Relaxed structures: R-3m B6P(10-11) on F-43m TiPtGe(110)

2 cells of B6P(10-11) on 2 of TiPtGe(110), with [1-210] along [001]; the film is strained by −0.6% and −2.3% in the plane and +0.6% along its normal. The learned potential PET-MAD placed the film on the substrate, for up to three pairs of terminations. DFT then relaxed up to 6 Å on each side of the interface, with the rest of the substrate held and the rest of the film rigid, and the same atoms of each slab alone.

The interface (96 B, 22 Ge, 16 P, 22 Pt and 22 Ti atoms), relaxed in r2SCAN+rVV10:
178
Lattice="0 5.937 0 -8.3962 0 0 0 0 56" pbc="T T F"
Ge -4.197 2.986 7.494
Ge 0.001 2.986 7.494
Ti -8.394 5.911 7.587
Ti -4.196 5.911 7.587
Pt -6.296 4.435 7.66
Pt -2.098 4.435 7.66
Ti -6.296 2.956 9.616
Ti -2.098 2.956 9.616
Ge -6.296 0.022 9.655
Ge -2.098 0.022 9.655
Pt -4.2 1.472 9.651
Pt -0.002 1.472 9.651
Ti -4.197 0.004 11.735
Ti 0.001 0.004 11.735
Ge -4.198 2.973 11.735
Ge 0 2.973 11.735
Pt -6.299 4.459 11.72
Pt -2.101 4.459 11.72
Ge -6.297 0 13.819
Ge -2.099 0 13.819
Pt -4.198 1.484 13.819
Pt 0 1.484 13.819
Ti -6.297 2.969 13.819
Ti -2.099 2.969 13.819
Ti -4.198 0 15.918
Ti 0 0 15.918
Ge -4.198 2.969 15.918
Ge 0 2.969 15.918
Pt -6.297 4.453 15.918
Pt -2.099 4.453 15.918
Ge -6.297 0 18.017
Ge -2.099 0 18.017
Pt -4.198 1.484 18.017
Pt 0 1.484 18.017
Ti -6.297 2.969 18.017
Ti -2.099 2.969 18.017
Ti -4.198 0 20.116
Ti 0 0 20.116
Ge -4.198 2.969 20.116
Ge 0 2.969 20.116
Pt -6.297 4.453 20.116
Pt -2.099 4.453 20.116
Ge -6.297 0 22.215
Ge -2.099 0 22.215
Pt -4.198 1.484 22.215
Pt 0 1.484 22.215
Ti -6.297 2.969 22.215
Ti -2.099 2.969 22.215
Ti -0.002 0 24.312
Ge -4.181 2.97 24.305
Ge -0.003 2.977 24.298
Pt -6.293 4.448 24.296
Pt -2.09 4.453 24.332
Ti -4.186 5.923 24.302
Ge -6.284 0.018 26.356
Pt -4.176 1.471 26.367
Pt -0.007 1.502 26.376
Ti -6.324 2.967 26.388
Ge -2.098 0 26.461
Ti -2.065 3.024 26.497
Ge -4.265 3.086 28.228
Ge -8.256 2.894 28.52
Pt -6.29 4.545 28.473
Ti -8.325 5.891 28.454
Ti -4.352 0.166 28.629
Pt -2.375 4.634 28.666
P -3.78 2.026 30.322
P -0.902 4.986 30.374
B -8.386 2.042 30.547
B -5.485 4.91 30.554
B -3.593 4.907 30.765
B -1.809 2.023 30.98
B -4.566 0.39 31.182
B -0.775 0.653 31.303
B -4.571 3.545 31.279
B -0.733 3.395 31.35
B -7.521 1.078 31.927
B -7.518 2.93 31.958
B -6.177 4.028 32
B -6.18 5.893 31.972
B -3.244 4.052 32.295
B -3.248 5.886 32.254
B -2.04 1.106 32.433
B -2.021 2.923 32.447
B -4.778 0.426 32.975
B -0.491 0.619 33.034
B -4.771 3.585 33.013
B -0.481 3.386 33.065
B -7.928 1.996 33.434
B -5.643 4.978 33.629
B -3.891 4.988 33.575
B -1.29 2.001 33.79
P -4.825 1.998 34.072
P -0.601 4.976 34.092
P -6.817 2.002 34.977
P -2.651 4.98 35.014
B -1.881 2.006 35.371
B -6.079 4.974 35.371
B -3.644 2.005 35.586
B -7.842 4.974 35.586
B -6.918 0.427 36.053
B -2.71 0.618 36.051
B -2.72 3.396 36.053
B -6.908 3.587 36.051
B -1.246 1.077 36.868
B -1.248 2.931 36.864
B -5.444 4.046 36.868
B -5.446 5.9 36.864
B -4.169 1.074 36.986
B -4.175 2.93 36.987
B -8.367 4.043 36.986
B -8.373 5.899 36.987
B -6.905 0.422 37.801
B -2.697 0.614 37.801
B -2.707 3.39 37.801
B -6.895 3.582 37.801
B -1.776 2.005 38.269
B -5.974 4.973 38.269
B -3.542 2.003 38.479
B -7.74 4.971 38.479
P -6.978 2.003 38.854
P -2.78 4.972 38.854
P -0.61 2.003 39.764
P -4.808 4.972 39.764
B -4.053 2.006 40.139
B -8.251 4.974 40.139
B -5.816 2.005 40.354
B -1.618 4.974 40.354
B -0.695 0.427 40.82
B -4.882 0.618 40.818
B -4.893 3.396 40.82
B -0.684 3.587 40.818
B -3.419 1.077 41.635
B -3.42 2.931 41.632
B -7.617 4.046 41.635
B -7.618 5.9 41.632
B -6.341 1.074 41.753
B -6.347 2.93 41.754
B -2.143 4.043 41.753
B -2.149 5.899 41.754
B -0.681 0.422 42.569
B -4.869 0.614 42.569
B -4.879 3.39 42.569
B -0.671 3.582 42.569
B -3.948 2.005 43.036
B -8.146 4.973 43.036
B -5.714 2.003 43.246
B -1.516 4.971 43.246
P -0.754 2.003 43.621
P -4.952 4.972 43.621
P -2.778 2.005 44.521
P -6.976 4.974 44.521
B -6.225 2.005 44.928
B -2.027 4.973 44.928
B -7.98 2.005 45.115
B -3.781 4.973 45.115
B -2.863 0.435 45.58
B -7.062 0.607 45.581
B -7.061 3.403 45.58
B -2.864 3.575 45.581
B -5.596 1.076 46.408
B -5.596 2.933 46.408
B -1.398 4.045 46.408
B -1.398 5.902 46.408
B -0.124 1.043 46.486
B -0.124 2.965 46.485
B -4.322 4.011 46.486
B -4.322 5.934 46.485
B -7.043 0.53 47.367
B -2.844 0.511 47.365
B -7.042 3.479 47.365
B -2.845 3.499 47.367
B -6.214 2.006 47.729
B -2.016 4.974 47.729
B -7.873 2.005 47.774
B -3.675 4.974 47.774
P -2.846 2.002 48.576
P -7.044 4.97 48.576

The strained slab of R-3m B6P(10-11) alone (96 B and 16 P atoms), relaxed in r2SCAN+rVV10:
112
Lattice="0 5.937 0 -8.3962 0 0 0 0 32" pbc="T T F"
P -3.749 1.972 6.73
P -1.446 4.941 6.722
B -0.091 1.972 7.438
B -5.118 4.941 7.46
B -3.345 4.941 7.525
B -1.855 1.972 7.561
B -4.4 0.476 7.826
B -0.822 0.5 7.836
B -0.822 3.444 7.836
B -4.4 3.468 7.827
B -7.504 0.988 8.499
B -7.504 2.956 8.499
B -6.089 3.992 8.569
B -6.089 5.889 8.568
B -3.2 4 9
B -3.2 5.881 8.999
B -1.987 1.07 9.068
B -1.987 2.874 9.068
B -4.738 0.408 9.63
B -0.445 0.564 9.622
B -0.445 3.38 9.622
B -4.738 3.537 9.63
B -7.879 1.972 10.004
B -5.614 4.941 10.248
B -3.896 4.941 10.24
B -1.211 1.972 10.374
P -4.803 1.972 10.7
P -0.561 4.94 10.693
P -6.792 1.973 11.577
P -2.616 4.942 11.63
B -1.851 1.973 11.976
B -6.049 4.941 11.976
B -3.614 1.973 12.191
B -7.812 4.941 12.191
B -6.888 0.395 12.658
B -2.68 0.586 12.656
B -2.69 3.363 12.658
B -6.878 3.554 12.656
B -1.216 1.044 13.473
B -1.217 2.898 13.469
B -5.414 4.013 13.473
B -5.415 5.867 13.469
B -4.139 1.041 13.591
B -4.144 2.898 13.592
B -8.337 4.01 13.591
B -8.342 5.866 13.592
B -6.875 0.389 14.406
B -2.667 0.581 14.406
B -2.677 3.358 14.406
B -6.865 3.55 14.406
B -1.746 1.972 14.874
B -5.944 4.941 14.874
B -3.511 1.97 15.084
B -7.71 4.939 15.084
P -6.948 1.971 15.459
P -2.75 4.939 15.459
P -0.58 1.971 16.369
P -4.778 4.939 16.369
B -4.023 1.973 16.744
B -8.221 4.941 16.744
B -5.786 1.973 16.959
B -1.588 4.941 16.959
B -0.664 0.395 17.425
B -4.852 0.586 17.423
B -4.863 3.363 17.425
B -0.654 3.554 17.423
B -3.389 1.044 18.24
B -3.39 2.898 18.237
B -7.587 4.013 18.24
B -7.588 5.867 18.237
B -6.311 1.041 18.358
B -6.317 2.898 18.359
B -2.113 4.01 18.358
B -2.119 5.866 18.359
B -0.651 0.389 19.174
B -4.839 0.581 19.174
B -4.849 3.358 19.174
B -0.641 3.55 19.174
B -3.918 1.972 19.642
B -8.116 4.941 19.642
B -5.684 1.97 19.852
B -1.486 4.939 19.852
P -0.724 1.971 20.226
P -4.922 4.939 20.226
P -2.748 1.972 21.126
P -6.946 4.941 21.126
B -6.195 1.972 21.534
B -1.997 4.94 21.534
B -7.95 1.972 21.72
B -3.751 4.941 21.72
B -2.833 0.402 22.185
B -7.032 0.574 22.186
B -7.031 3.371 22.185
B -2.834 3.543 22.186
B -5.566 1.044 23.013
B -5.566 2.901 23.013
B -1.368 4.012 23.013
B -1.368 5.869 23.013
B -0.094 1.01 23.091
B -0.093 2.933 23.09
B -4.292 3.978 23.091
B -4.292 5.901 23.09
B -7.013 0.498 23.972
B -2.814 0.478 23.97
B -7.012 3.447 23.97
B -2.815 3.466 23.972
B -6.184 1.973 24.334
B -1.986 4.942 24.334
B -7.843 1.973 24.379
B -3.645 4.941 24.379
P -2.816 1.969 25.181
P -7.014 4.937 25.181
